Relaxed point defects in Ga2MgGeN4 (Pmn21)

Each is one defect in a periodic cell, named by the atoms that it adds and removes. Nearby atoms may have rearranged, and its site needn't be the most stable one. Unless it was free, the lattice is the bulk crystal's, which may come from another functional.

Mg in place of one N atom (Ga16Ge8Mg9N31, charge +5), loosely relaxed in r2SCAN:
64
Lattice="6.4745 5.5063 -5.1785 6.4745 -5.5063 -5.1785 -6.4745 5.5063 -5.1785" pbc="T T T"
N 6.476 4.773 -13.296
Ga 4.787 3.678 -12.957
Ga 8.165 3.678 -12.956
Mg 6.475 4.951 -11.152
N 6.478 1.122 -11.052
N 3.177 0.84 -10.95
N 9.779 0.839 -10.95
N 1.76 3.728 -11.019
N 4.838 3.699 -10.968
N 8.116 3.699 -10.966
N 1.728 9.18 -10.959
N 3.253 6.361 -10.912
Ga 4.727 1.753 -10.46
Ga 8.228 1.751 -10.459
Ga 1.656 1.918 -10.466
Ge 3.275 4.562 -10.335
Ga 1.582 7.354 -10.347
Mg 6.479 3.129 -9.549
N 3.253 -0.976 -8.48
N 9.698 -0.976 -8.481
N -1.561 1.934 -8.459
N 1.567 1.934 -8.46
N 5.011 1.949 -8.487
N 7.944 1.948 -8.486
N 3.229 4.509 -8.481
N -1.514 7.392 -8.409
N 1.518 7.392 -8.408
N 6.476 -0.791 -8.318
Ge 0.003 1.08 -8.337
N 0.003 4.729 -8.294
N 6.477 4.702 -8.294
Ga 4.884 -1.742 -7.766
Ga 8.068 -1.743 -7.766
Mg 3.277 0.977 -7.82
Ge 6.477 0.98 -7.768
Mg 9.677 0.977 -7.82
Ga -1.596 3.767 -7.786
Ga 1.6 3.766 -7.787
Mg 3.233 6.428 -7.83
Ge 0.001 6.519 -7.758
Ga 4.786 3.751 -7.689
Ga 8.169 3.75 -7.688
N 6.477 -4.429 -5.871
N 6.477 1.061 -5.911
N 4.719 -1.779 -5.84
N -1.722 3.718 -5.837
N 1.726 3.717 -5.838
N 4.75 3.674 -5.78
N 3.227 0.856 -5.734
Ga 4.824 -3.588 -5.286
Mg 6.477 4.59 -5.267
Ge 3.205 -0.943 -5.157
Mg 6.476 -0.872 -5.207
Ga 4.897 1.847 -5.169
Ge -3.262 4.591 -5.162
Ge 3.265 4.589 -5.162
Mg 0.002 4.651 -5.211
Ga -1.949 2.044 -5.042
Ga 1.955 2.044 -5.04
N 3.25 -0.997 -3.302
N -1.502 1.896 -3.223
N 1.508 1.896 -3.222
Mg 3.247 0.922 -2.651
Ge 0.003 0.981 -2.604

Mg in place of one N atom (Ga16Ge8Mg9N31, charge -1), loosely relaxed in r2SCAN:
64
Lattice="6.4745 5.5063 -5.1785 6.4745 -5.5063 -5.1785 -6.4745 5.5063 -5.1785" pbc="T T T"
N 6.367 4.502 -13.434
Ga 8.049 3.665 -12.974
Mg 3.322 6.453 -12.97
Ga 4.802 3.598 -12.895
N 6.494 1.035 -11.099
N 4.681 3.622 -10.958
N 8.19 3.651 -11.022
N 1.733 9.19 -10.992
N 9.682 0.841 -10.855
N 1.63 3.661 -10.932
N 3.203 6.338 -10.899
Ga 1.965 1.542 -10.383
Ga 4.859 1.797 -10.372
Ga 8.085 1.838 -10.361
Ga 1.629 7.366 -10.361
Ge 3.182 4.538 -10.302
Mg 6.436 4.53 -10.348
Mg 0.005 10.143 -10.325
Mg 0.383 2.763 -9.24
N 3.218 -1.011 -8.49
N -1.539 7.318 -8.455
N 9.706 -1.014 -8.39
N 7.999 1.848 -8.418
N -1.358 1.866 -8.444
N 4.905 1.854 -8.422
N 3.337 4.623 -8.445
N -0.037 4.659 -8.392
N 1.508 7.331 -8.423
N 6.446 -0.8 -8.255
N 6.494 4.668 -8.269
Mg 2.962 1.035 -7.89
Ga 4.836 -1.792 -7.767
Ge 6.446 1.02 -7.8
Ga 4.871 3.706 -7.761
Ga 8.082 3.676 -7.756
Ge -0.019 6.443 -7.806
Mg 3.228 6.477 -7.756
Ga 8.06 -1.816 -7.72
Ga -1.638 3.687 -7.726
Ge 0.25 0.775 -7.638
Ga 1.893 3.574 -7.571
N -2.982 6.169 -5.979
N 6.471 -4.434 -5.887
N 6.451 1.205 -5.946
N 4.763 -1.83 -5.811
N -1.692 3.581 -5.8
N 4.732 3.718 -5.805
N 3.198 0.859 -5.717
N -0.055 0.95 -5.742
N 1.711 3.735 -5.635
Mg 6.415 -0.676 -5.391
Ga 4.787 -3.712 -5.231
Ge 3.215 -0.96 -5.206
Ga 1.558 1.844 -5.157
Ga 4.802 1.892 -5.208
Ge -3.188 4.497 -5.188
Mg -0.027 4.616 -5.174
Ga -1.648 1.768 -5.133
Ge 3.24 4.57 -5.072
N 3.221 -1.1 -3.341
N -1.534 1.888 -3.191
N 1.505 1.862 -3.196
Mg 3.237 0.857 -2.78
Ge -0.018 0.98 -2.569

Mg in place of one N atom (Ga16Ge8Mg9N31, charge -3), loosely relaxed in r2SCAN:
64
Lattice="6.4745 5.5063 -5.1785 6.4745 -5.5063 -5.1785 -6.4745 5.5063 -5.1785" pbc="T T T"
N 6.439 4.582 -13.406
Ga 8.069 3.683 -12.961
Mg 3.298 6.45 -12.966
Ga 4.85 3.717 -12.896
N 6.477 1.023 -11.104
N 9.574 0.779 -10.961
N 4.678 3.648 -10.96
N 8.22 3.649 -11
N 1.573 3.803 -10.95
N 1.729 9.211 -10.978
N 3.233 6.355 -10.886
Ga 4.86 1.814 -10.371
Ga 8.068 1.828 -10.376
Mg 6.45 4.56 -10.385
Ga 1.659 7.386 -10.357
Ge 3.152 4.541 -10.307
Mg 0.007 10.211 -10.281
Ga 2.003 1.508 -9.908
Mg 0.082 2.837 -9.395
N -1.678 1.987 -8.571
N 3.29 -1.119 -8.493
N 3.299 4.537 -8.457
N -0.278 4.766 -8.529
N 9.697 -1.004 -8.436
N 4.994 1.846 -8.429
N 8.016 1.85 -8.429
N 1.487 7.331 -8.428
N -1.541 7.422 -8.384
N 6.468 -0.812 -8.296
N 6.472 4.658 -8.285
Ga 4.889 -1.871 -7.785
Ge 6.5 1.008 -7.813
Ga -1.735 3.708 -7.769
Ga 4.861 3.69 -7.762
Ge -0.051 6.444 -7.819
Mg 3.199 6.411 -7.833
Ga 8.077 -1.821 -7.696
Mg 3.297 0.828 -7.671
Ge 0.609 0.934 -7.711
Ga 1.97 3.155 -7.709
Ga 8.046 3.682 -7.745
N 6.479 1.267 -5.964
N 6.332 -4.427 -5.884
N -3.041 6.213 -5.85
N 4.773 -1.844 -5.838
N 0.027 0.958 -5.774
N -1.681 3.595 -5.838
N 4.751 3.724 -5.798
N 1.724 3.635 -5.725
N 3.33 0.817 -5.572
Mg 6.37 -0.59 -5.417
Ga 4.633 -3.76 -5.267
Ga -1.577 1.766 -5.202
Ge -3.166 4.489 -5.183
Mg 0.015 4.574 -5.244
Ge 3.252 -0.987 -5.128
Ga 1.626 1.791 -5.134
Ga 4.856 1.928 -5.128
Ge 3.2 4.529 -5.134
N 3.119 -0.999 -3.28
N -1.526 1.832 -3.241
N 1.498 1.863 -3.164
Mg 3.234 0.929 -2.672
Ge -0.023 0.965 -2.537

Mg in place of one N atom (Ga16Ge8Mg9N31, charge +2, atomic moments summing to 0.7 μB), loosely relaxed in r2SCAN:
64
Lattice="6.4745 5.5063 -5.1785 6.4745 -5.5063 -5.1785 -6.4745 5.5063 -5.1785" pbc="T T T"
N 6.477 4.695 -13.505
Ga 4.872 3.723 -12.968
Ga 8.082 3.723 -12.969
N 6.477 1.148 -11.054
N 3.161 0.819 -10.961
N 9.792 0.818 -10.965
N 1.76 3.722 -11.01
N 4.854 3.717 -10.966
N 8.101 3.717 -10.967
N 1.722 9.185 -10.988
N 3.293 6.393 -10.9
Mg 6.479 5.169 -10.786
Ga 4.686 1.765 -10.485
Ga 8.268 1.765 -10.487
Ga 1.597 1.885 -10.407
Ge 3.276 4.586 -10.357
Ga 1.635 7.362 -10.35
Mg 6.477 3.067 -9.605
N 3.237 -0.976 -8.48
N 9.717 -0.976 -8.479
N -1.534 1.924 -8.486
N 1.528 1.919 -8.476
N 5.007 1.94 -8.494
N 7.946 1.941 -8.495
N 3.231 4.517 -8.494
N 6.477 4.708 -8.377
N -1.519 7.395 -8.402
N 1.525 7.395 -8.403
N 6.478 -0.796 -8.314
N 0.002 4.733 -8.298
Mg 3.253 6.451 -7.862
Ga 4.86 -1.767 -7.769
Ga 8.095 -1.766 -7.765
Ge -0.008 1.046 -7.847
Mg 3.234 0.987 -7.818
Ge 6.477 0.974 -7.759
Mg 9.717 0.987 -7.819
Ga -1.601 3.731 -7.801
Ga 1.604 3.729 -7.798
Ge 0.003 6.525 -7.773
Ga 4.795 3.763 -7.712
Ga 8.159 3.763 -7.713
N 6.476 -4.441 -5.933
N 6.478 1.072 -5.898
N 4.72 -1.783 -5.837
N -1.707 3.717 -5.844
N 1.713 3.714 -5.842
N 4.759 3.679 -5.808
N 3.189 0.887 -5.721
Ga 4.878 -3.621 -5.235
Ge 3.205 -0.92 -5.18
Mg 6.477 -0.875 -5.208
Ga 4.845 1.856 -5.171
Ge -3.242 4.55 -5.169
Ge 3.248 4.549 -5.169
Mg 6.478 4.639 -5.216
Mg 0.004 4.666 -5.222
Ga -1.586 1.929 -5.148
Ga 1.592 1.926 -5.14
N 3.247 -0.987 -3.316
N -1.516 1.91 -3.215
N 1.525 1.912 -3.207
Mg 3.228 0.945 -2.68
Ge 0.004 1.016 -2.619

Mg in place of one N atom (Ga16Ge8Mg9N31, charge +4, atomic moments summing to 0.5 μB), loosely relaxed in r2SCAN:
64
Lattice="6.4745 5.5063 -5.1785 6.4745 -5.5063 -5.1785 -6.4745 5.5063 -5.1785" pbc="T T T"
N 6.477 4.76 -13.328
Ga 4.821 3.702 -12.936
Ga 8.132 3.702 -12.936
N 3.155 0.829 -10.955
N 9.799 0.829 -10.955
N 6.477 1.14 -11.049
N 1.754 3.707 -11.022
N 4.836 3.7 -10.957
N 8.118 3.7 -10.957
N 1.707 9.191 -10.974
Mg 6.477 5.05 -10.901
N 3.241 6.366 -10.919
Ga 4.694 1.752 -10.472
Ga 8.259 1.752 -10.472
Ga 1.61 1.89 -10.437
Ge 3.264 4.564 -10.348
Ga 1.594 7.365 -10.349
Mg 6.477 3.057 -9.579
N 3.243 -0.98 -8.479
N 9.71 -0.98 -8.479
N -1.545 1.936 -8.453
N 1.549 1.937 -8.453
N 5.009 1.942 -8.489
N 7.945 1.941 -8.489
N 3.232 4.519 -8.49
N 6.477 4.709 -8.394
N -1.515 7.406 -8.405
N 1.519 7.406 -8.405
N 6.476 -0.799 -8.316
N 0.003 4.74 -8.298
Ge 0.002 1.095 -8.034
Ga 4.873 -1.765 -7.779
Ga 8.079 -1.765 -7.78
Mg 3.27 0.977 -7.826
Ge 6.477 0.971 -7.761
Mg 9.683 0.977 -7.826
Ga -1.602 3.772 -7.792
Ga 1.607 3.773 -7.792
Mg 3.246 6.447 -7.85
Ge 0.002 6.532 -7.762
Ga 4.799 3.761 -7.707
Ga 8.155 3.761 -7.707
N 6.477 -4.447 -5.927
N 6.477 1.06 -5.904
N 4.725 -1.799 -5.843
N -1.724 3.726 -5.844
N 1.729 3.727 -5.845
N 4.773 3.685 -5.796
N 3.239 0.86 -5.74
Ga 4.869 -3.617 -5.259
Ge 3.216 -0.941 -5.169
Mg 6.477 -0.877 -5.214
Ga 4.885 1.858 -5.17
Ge -3.266 4.571 -5.165
Ge 3.272 4.571 -5.165
Mg 6.477 4.631 -5.187
Mg 0.002 4.66 -5.215
Ga -1.829 1.988 -5.126
Ga 1.834 1.989 -5.126
N 3.247 -0.988 -3.311
N -1.501 1.893 -3.26
N 1.505 1.893 -3.26
Mg 3.233 0.941 -2.671
Ge 0.002 0.987 -2.63

Mg in place of one N atom (Ga16Ge8Mg9N31, charge -2, atomic moments summing to 0.5 μB), loosely relaxed in r2SCAN:
64
Lattice="6.4745 5.5063 -5.1785 6.4745 -5.5063 -5.1785 -6.4745 5.5063 -5.1785" pbc="T T T"
N 6.402 4.552 -13.424
Ga 8.057 3.687 -12.963
Mg 3.313 6.448 -12.96
Ga 4.828 3.67 -12.9
N 6.485 1.03 -11.102
N 4.679 3.641 -10.962
N 8.212 3.651 -11.006
N 1.736 9.203 -10.985
N 9.627 0.807 -10.911
N 1.599 3.734 -10.944
N 3.217 6.349 -10.888
Ga 4.861 1.811 -10.377
Ga 8.076 1.833 -10.372
Mg 6.444 4.551 -10.367
Ga 1.648 7.382 -10.355
Ge 3.166 4.541 -10.304
Mg 0.005 10.165 -10.304
Ga 1.964 1.521 -10.171
Mg 0.198 2.843 -9.37
N 3.262 -1.069 -8.49
N -1.49 1.9 -8.489
N 3.31 4.571 -8.452
N -0.173 4.732 -8.479
N 9.699 -1.005 -8.416
N 4.95 1.848 -8.432
N 8.013 1.847 -8.427
N 1.494 7.341 -8.423
N -1.544 7.383 -8.415
N 6.456 -0.807 -8.263
N 6.48 4.66 -8.275
Ga 4.864 -1.837 -7.765
Mg 3.13 0.921 -7.769
Ge 6.474 1.019 -7.811
Ga 4.857 3.694 -7.761
Ga 8.063 3.677 -7.751
Mg 3.206 6.437 -7.798
Ge -0.039 6.451 -7.815
Ga 8.073 -1.824 -7.712
Ge 0.417 0.876 -7.678
Ga -1.672 3.692 -7.743
Ga 1.903 3.344 -7.644
N 6.468 1.254 -5.96
N 6.419 -4.432 -5.878
N -3.016 6.196 -5.914
N 4.785 -1.859 -5.805
N -0.025 0.96 -5.758
N -1.68 3.592 -5.814
N 4.739 3.722 -5.801
N 1.712 3.682 -5.678
N 3.279 0.824 -5.634
Mg 6.394 -0.609 -5.423
Ga 4.711 -3.765 -5.239
Ge 3.247 -0.984 -5.158
Ga -1.615 1.774 -5.157
Ga 1.596 1.808 -5.158
Ga 4.83 1.912 -5.163
Ge -3.172 4.492 -5.184
Mg -0.003 4.598 -5.201
Ge 3.215 4.544 -5.105
N 3.177 -1.063 -3.302
N -1.531 1.854 -3.204
N 1.504 1.856 -3.185
Mg 3.242 0.888 -2.728
Ge -0.016 0.969 -2.552

Mg in place of one Ge atom (Ga16Ge7Mg9N32, charge -1, atomic moments summing to 0.7 μB), relaxed in r2SCAN:
64
Lattice="6.4745 5.5063 -5.1785 6.4745 -5.5063 -5.1785 -6.4745 5.5063 -5.1785" pbc="T T T"
N 6.472 4.508 -13.521
Ga 4.894 3.642 -12.962
Ga 8.055 3.648 -12.962
Mg 3.271 6.402 -12.972
N 6.477 1.045 -11.069
N 4.747 3.645 -10.997
N 8.206 3.646 -10.998
N 1.722 3.699 -11.014
N 1.728 9.161 -11.005
N 3.236 0.834 -10.891
N 9.717 0.835 -10.89
N 3.252 6.351 -10.892
Ga 4.843 1.826 -10.358
Ga 8.11 1.827 -10.358
Ga 1.627 1.863 -10.372
Ge 3.249 4.551 -10.359
Mg 6.475 4.604 -10.396
Ga 1.638 7.333 -10.355
N 3.225 -1.043 -8.48
N 9.726 -1.046 -8.481
N -1.584 1.942 -8.479
N 1.576 1.938 -8.476
N 3.265 4.494 -8.483
N 4.955 1.836 -8.407
N 7.997 1.835 -8.407
N -1.535 7.295 -8.412
N 1.538 7.302 -8.411
N 6.477 -0.831 -8.313
N 0.006 4.674 -8.293
N 6.478 4.658 -8.284
Ga 4.858 -1.813 -7.774
Ga 8.095 -1.816 -7.772
Mg 3.202 0.902 -7.796
Ge 6.476 0.959 -7.76
Ga -1.614 3.697 -7.769
Ga 1.629 3.691 -7.772
Ga 4.866 3.673 -7.769
Ga 8.087 3.671 -7.767
Mg 3.253 6.415 -7.789
Ge 0.003 6.469 -7.769
Mg 0.004 0.892 -7.73
N 6.476 -4.461 -5.894
N 6.477 1.046 -5.89
N 4.757 -1.807 -5.836
N -1.724 3.674 -5.818
N 1.729 3.673 -5.819
N 4.751 3.654 -5.828
N 3.225 0.845 -5.714
N 0.001 1.022 -5.747
Ga 4.852 -3.643 -5.201
Ge 3.23 -0.955 -5.183
Mg 6.478 -0.897 -5.198
Ga -1.587 1.827 -5.166
Ga 1.588 1.827 -5.167
Ga 4.84 1.826 -5.177
Ge -3.241 4.54 -5.173
Ge 3.245 4.539 -5.173
Mg 0.003 4.598 -5.22
Mg 6.475 4.593 -5.186
N 3.218 -1.021 -3.305
N -1.523 1.864 -3.198
N 1.527 1.861 -3.198
Mg 3.225 0.906 -2.61
Ge 0.002 0.969 -2.598

Ga in place of one N atom (Ga17Ge8Mg8N31, charge +2), loosely relaxed in r2SCAN:
64
Lattice="6.4745 5.5063 -5.1785 6.4745 -5.5063 -5.1785 -6.4745 5.5063 -5.1785" pbc="T T T"
N 6.477 4.573 -13.793
Ga 4.909 3.726 -13.043
Ga 8.046 3.725 -13.049
N 6.476 1.119 -11.073
N 1.786 3.717 -10.993
N 4.925 3.838 -11.004
N 8.031 3.844 -11.01
N 1.791 9.165 -10.976
N 3.209 0.836 -10.935
N 9.739 0.838 -10.935
N 3.267 6.396 -10.9
Ga 4.753 1.795 -10.484
Ga 8.196 1.798 -10.483
Ga 1.618 1.88 -10.387
Ge 3.288 4.603 -10.355
Ga 1.628 7.363 -10.334
Mg 6.476 3.329 -9.602
N 3.247 -0.982 -8.471
N 9.708 -0.982 -8.468
N -1.518 1.873 -8.467
N 1.518 1.87 -8.465
N 5.015 1.968 -8.516
N 7.939 1.966 -8.515
N 3.217 4.5 -8.491
N -1.525 7.367 -8.39
N 1.531 7.365 -8.392
N 6.477 -0.789 -8.291
N 0.003 4.705 -8.312
N 6.476 4.667 -8.086
Ge -0.002 0.86 -7.974
Mg 3.243 0.982 -7.824
Ge 6.476 1.003 -7.782
Mg 9.71 0.981 -7.824
Ga -1.578 3.681 -7.799
Ga 1.582 3.679 -7.795
Mg 3.241 6.428 -7.821
Ge 0.002 6.494 -7.785
Ga 4.856 -1.767 -7.742
Ga 8.099 -1.765 -7.739
Ga 4.752 3.735 -7.676
Ga 8.201 3.735 -7.679
N 6.475 -4.388 -5.908
N 6.477 1.087 -5.911
N 4.692 -1.791 -5.818
Ga 0.022 -0.02 -5.786
N -1.675 3.671 -5.831
N 1.68 3.669 -5.828
N 4.687 3.66 -5.794
N 3.217 0.891 -5.722
Mg 6.476 4.61 -5.443
Ga 4.858 -3.628 -5.21
Ge 3.194 -0.9 -5.177
Mg 6.476 -0.881 -5.223
Ga 4.85 1.857 -5.154
Ge -3.202 4.553 -5.156
Mg 0.003 4.648 -5.202
Ge 3.204 4.552 -5.153
Ga -1.673 1.905 -5.067
Ga 1.668 1.898 -5.058
N 3.262 -1.006 -3.313
N -1.528 1.903 -3.169
N 1.536 1.908 -3.157
Mg 3.24 0.924 -2.644
Ge 0.005 1.015 -2.584

Ga in place of one N atom (Ga17Ge8Mg8N31, charge +4), loosely relaxed in r2SCAN:
64
Lattice="6.4745 5.5063 -5.1785 6.4745 -5.5063 -5.1785 -6.4745 5.5063 -5.1785" pbc="T T T"
N 6.477 4.721 -13.415
Ga 4.822 3.703 -12.988
Ga 8.131 3.703 -12.987
N 6.477 1.122 -11.061
N 1.782 3.7 -11.017
N 4.894 3.79 -10.978
N 8.058 3.788 -10.978
Ga 6.477 5.142 -11.019
N 1.734 9.192 -10.954
N 3.192 0.836 -10.945
N 9.762 0.835 -10.945
N 3.23 6.378 -10.918
Ga 4.738 1.759 -10.466
Ga 8.216 1.759 -10.467
Ga 1.627 1.882 -10.42
Ge 3.265 4.594 -10.344
Ga 1.604 7.363 -10.344
Mg 6.476 3.156 -9.55
N 3.254 -0.977 -8.479
N 9.699 -0.976 -8.478
N 5.014 1.961 -8.496
N 7.939 1.961 -8.496
N 3.232 4.514 -8.487
N -1.543 1.915 -8.44
N 1.549 1.916 -8.44
N -1.518 7.396 -8.397
N 1.522 7.396 -8.398
N 6.477 -0.797 -8.299
N 0.003 4.729 -8.316
N 6.477 4.695 -8.269
Ge 0.003 1.056 -8.053
Ga 4.871 -1.777 -7.774
Ga 8.082 -1.777 -7.774
Mg 3.279 0.979 -7.823
Ge 6.476 0.983 -7.765
Mg 9.674 0.979 -7.824
Ga -1.595 3.755 -7.793
Ga 1.601 3.755 -7.793
Mg 3.249 6.445 -7.841
Ge 0.002 6.518 -7.774
Ga 4.784 3.76 -7.676
Ga 8.169 3.761 -7.677
N 6.477 -4.423 -5.91
N 6.476 1.07 -5.904
N 4.698 -1.806 -5.838
N -1.7 3.689 -5.844
N 1.705 3.689 -5.844
N 4.747 3.686 -5.776
N 3.25 0.869 -5.739
Ga 4.853 -3.624 -5.242
Ge 3.213 -0.915 -5.166
Mg 6.478 -0.884 -5.233
Ga 4.874 1.857 -5.165
Ge -3.227 4.56 -5.164
Mg 0.003 4.642 -5.202
Ge 3.233 4.559 -5.163
Mg 6.477 4.632 -5.237
Ga -1.768 1.924 -5.135
Ga 1.773 1.923 -5.135
N 3.248 -0.994 -3.309
N -1.504 1.889 -3.252
N 1.507 1.889 -3.253
Mg 3.229 0.938 -2.663
Ge 0.002 0.996 -2.612

Ga in place of one N atom (Ga17Ge8Mg8N31, charge +6), loosely relaxed in r2SCAN:
64
Lattice="6.4745 5.5063 -5.1785 6.4745 -5.5063 -5.1785 -6.4745 5.5063 -5.1785" pbc="T T T"
N 6.471 4.673 -13.436
Ga 4.819 3.761 -12.903
Ga 8.122 3.76 -12.904
N 6.471 1.073 -11.057
N 4.693 3.694 -10.98
N 8.25 3.693 -10.981
N 1.75 9.241 -10.971
N 3.382 0.778 -10.926
N 9.561 0.779 -10.925
N 1.613 3.618 -10.867
N 3.213 6.36 -10.856
Ga 1.849 1.668 -10.511
Ga 1.629 7.419 -10.369
Ga 4.846 1.894 -10.333
Ga 8.095 1.894 -10.333
Ge 3.202 4.57 -10.309
Mg 6.472 4.582 -10.333
Mg -0.003 10.109 -10.34
Ga -0.002 2.858 -9.652
N -1.407 1.933 -8.477
N 1.403 1.931 -8.477
N 3.24 4.502 -8.452
N 3.26 -1.001 -8.436
N 9.682 -1.002 -8.436
N 4.926 1.938 -8.419
N 8.015 1.938 -8.419
N -1.539 7.42 -8.423
N 1.532 7.419 -8.423
N 6.471 -0.759 -8.153
N 6.472 4.733 -8.245
Ga 4.849 -1.839 -7.791
Ga 8.093 -1.84 -7.79
Mg 3.293 0.905 -7.761
Mg 9.648 0.904 -7.761
Ge 6.47 1.151 -7.816
Mg 3.184 6.423 -7.817
Ga 4.901 3.752 -7.724
Ga 8.042 3.751 -7.724
Ge -0.004 6.901 -7.661
Ge -0.003 0.893 -7.642
Ga -1.999 3.499 -7.553
Ga 1.994 3.498 -7.554
Mg 6.47 -0.656 -6.002
N 6.471 1.268 -5.941
N 6.472 -4.378 -5.792
N -0.003 1.025 -5.817
N 4.718 3.735 -5.793
N 4.854 -1.889 -5.69
N 3.257 0.854 -5.677
N -1.691 3.625 -5.737
N 1.685 3.625 -5.738
Ga 4.62 -3.838 -5.331
Ga 4.84 1.913 -5.191
Ge 3.266 -0.936 -5.13
Ga -1.626 1.777 -5.09
Ga 1.62 1.777 -5.09
Ge -3.212 4.534 -5.118
Ge 3.206 4.534 -5.118
Mg -0.003 4.63 -5.13
N 3.228 -1.005 -3.273
N 1.527 1.85 -3.147
N -1.534 1.85 -3.148
Mg 3.284 0.916 -2.64
Ge -0.004 0.999 -2.537

Ga in place of one N atom (Ga17Ge8Mg8N31, charge -2), loosely relaxed in r2SCAN:
64
Lattice="6.4745 5.5063 -5.1785 6.4745 -5.5063 -5.1785 -6.4745 5.5063 -5.1785" pbc="T T T"
N 6.452 4.721 -13.457
Ga 4.83 3.786 -12.917
Ga 8.075 3.788 -12.916
N 1.788 3.592 -11.124
N 6.454 1.149 -10.99
N 4.735 3.727 -10.981
N 8.17 3.727 -10.98
N 1.673 9.192 -10.987
N 3.225 0.844 -10.915
N 9.682 0.844 -10.916
N 3.167 6.337 -10.842
Ga 4.803 1.886 -10.37
Ga 8.105 1.886 -10.37
Mg 6.452 4.625 -10.362
Ga 1.615 1.843 -10.335
Ge 3.182 4.53 -10.323
Ga 1.56 7.352 -10.31
Ga -0.022 4.64 -8.64
N 3.22 -0.971 -8.48
N 9.685 -0.972 -8.48
N 3.321 4.435 -8.467
N -1.616 1.733 -8.391
N 1.572 1.734 -8.391
N 4.919 1.865 -8.433
N 7.987 1.865 -8.433
N -1.572 7.526 -8.381
N 1.526 7.528 -8.381
N 6.453 4.676 -8.285
N 6.453 -0.856 -8.25
Ga 4.773 -1.886 -7.867
Ga 8.131 -1.886 -7.869
Ge 6.453 1.016 -7.858
Ge -0.022 1.007 -7.766
Mg 3.143 6.387 -7.816
Mg 3.272 0.903 -7.738
Mg 9.632 0.902 -7.738
Ga -1.755 3.605 -7.696
Ga 1.711 3.605 -7.695
Ga 4.887 3.675 -7.744
Ga 8.019 3.675 -7.745
Ge -0.022 6.612 -7.729
N 6.452 1.151 -6.006
N 6.454 -4.454 -5.865
N 4.644 -1.914 -5.943
N -0.022 1.06 -5.886
Mg 6.453 -0.917 -5.818
N 4.759 3.684 -5.808
N 3.263 0.831 -5.664
N -1.812 3.611 -5.713
N 1.768 3.611 -5.713
Mg -0.023 4.609 -5.382
Ga 4.817 -3.664 -5.157
Ga -1.672 1.787 -5.156
Ga 1.627 1.787 -5.157
Ge -3.292 4.566 -5.16
Ge 3.25 4.566 -5.161
Mg 6.453 4.621 -5.166
Ge 3.25 -0.975 -5.145
Ga 4.869 1.844 -5.131
N 3.11 -1.071 -3.288
N -1.548 1.783 -3.226
N 1.504 1.782 -3.227
Mg 3.285 0.881 -2.635
Ge -0.022 0.952 -2.555

Ga in place of one N atom (Ga17Ge8Mg8N31, charge +3, atomic moments summing to 0.7 μB), loosely relaxed in r2SCAN:
64
Lattice="6.4745 5.5063 -5.1785 6.4745 -5.5063 -5.1785 -6.4745 5.5063 -5.1785" pbc="T T T"
N 6.477 4.657 -13.615
Ga 4.879 3.727 -13.006
Ga 8.074 3.727 -13.006
N 6.477 1.127 -11.065
N 1.783 3.701 -11.008
N 4.913 3.823 -10.985
N 8.042 3.821 -10.986
N 1.75 9.183 -10.976
N 3.194 0.832 -10.943
N 9.76 0.832 -10.944
N 3.237 6.387 -10.915
Ga 6.476 5.321 -10.832
Ga 4.734 1.775 -10.483
Ga 8.221 1.775 -10.484
Ga 1.613 1.875 -10.396
Ge 3.272 4.597 -10.353
Ga 1.61 7.368 -10.34
Mg 6.478 3.176 -9.582
N 3.246 -0.982 -8.476
N 9.707 -0.982 -8.476
N -1.528 1.895 -8.457
N 1.531 1.894 -8.455
N 5.015 1.959 -8.509
N 7.938 1.959 -8.51
N 3.222 4.511 -8.492
N -1.521 7.39 -8.394
N 1.526 7.389 -8.394
N 6.477 -0.799 -8.298
N 0.002 4.72 -8.311
N 6.477 4.69 -8.247
Ge 0 0.968 -7.948
Ga 4.859 -1.773 -7.759
Ga 8.094 -1.773 -7.759
Mg 3.259 0.981 -7.831
Ge 6.477 0.984 -7.772
Mg 9.694 0.981 -7.831
Ga -1.589 3.716 -7.799
Ga 1.594 3.715 -7.799
Mg 3.242 6.44 -7.834
Ge 0.002 6.51 -7.781
Ga 4.77 3.752 -7.691
Ga 8.184 3.752 -7.691
N 6.477 -4.413 -5.924
N 6.477 1.074 -5.908
N 4.697 -1.805 -5.83
N -1.692 3.678 -5.839
N 1.697 3.677 -5.839
N 4.73 3.677 -5.798
N 3.243 0.88 -5.736
Mg 6.477 4.633 -5.31
Ga 4.866 -3.631 -5.219
Ge 3.208 -0.909 -5.174
Mg 6.477 -0.886 -5.226
Ga 4.868 1.861 -5.161
Ge -3.222 4.553 -5.161
Mg 0.003 4.643 -5.207
Ge 3.227 4.553 -5.162
Ga -1.735 1.912 -5.106
Ga 1.739 1.911 -5.107
N 3.257 -0.995 -3.314
N -1.517 1.898 -3.216
N 1.523 1.898 -3.216
Mg 3.237 0.934 -2.654
Ge 0.003 1.011 -2.606
